Relaxed point defects in Sc3CoPt2 (Cmmm)

Each is one defect in a periodic cell, named by the atoms that it adds and removes. Nearby atoms may have rearranged, and its site needn't be the most stable one. Unless it was free, the lattice is the bulk crystal's, which may come from another functional.

One Co vacancy (Co7Pt16Sc24, net moment 6.1 μB), relaxed in r2SCAN:
47
Lattice="2.3027 -6.9099 6.4464 2.3027 -6.9099 -6.4464 11.5136 -6.9099 0" pbc="T T T"
Sc 11.529 -11.472 -4.883
Sc 4.608 -9.25 -4.88
Sc 2.301 -6.872 -4.872
Pt 13.819 -16.071 -3.241
Pt 11.523 -13.805 -3.236
Pt 9.211 -11.549 -3.221
Pt 6.904 -9.194 -3.217
Pt 4.598 -6.929 -3.223
Pt 2.301 -4.629 -3.174
Sc 11.518 -16.162 -1.581
Sc 9.216 -13.826 -1.595
Sc 6.89 -11.479 -1.562
Sc 11.511 -11.474 -1.569
Sc 4.602 -9.272 -1.562
Sc 9.206 -9.251 -1.573
Sc 2.304 -6.908 -1.593
Sc 6.904 -6.915 -1.595
Sc 4.609 -4.573 -1.571
Co 9.224 -16.123 0
Co 13.793 -16.099 0
Pt 6.934 -13.832 0
Pt 11.514 -13.828 0
Co 9.195 -11.527 0
Co 6.919 -9.193 0
Co 11.509 -9.186 0
Pt 4.606 -6.918 0
Pt 9.186 -6.926 0
Co 2.304 -4.61 0
Co 6.926 -4.605 0
Sc 11.518 -16.162 1.581
Sc 9.216 -13.826 1.595
Sc 6.89 -11.479 1.562
Sc 11.511 -11.474 1.569
Sc 4.602 -9.272 1.562
Sc 9.206 -9.251 1.573
Sc 2.304 -6.908 1.593
Sc 6.904 -6.915 1.595
Sc 4.609 -4.573 1.571
Pt 13.819 -16.071 3.241
Pt 11.523 -13.805 3.236
Pt 9.211 -11.549 3.221
Pt 6.904 -9.194 3.217
Pt 4.598 -6.929 3.223
Pt 2.301 -4.629 3.174
Sc 11.529 -11.472 4.883
Sc 4.608 -9.25 4.88
Sc 2.301 -6.872 4.872
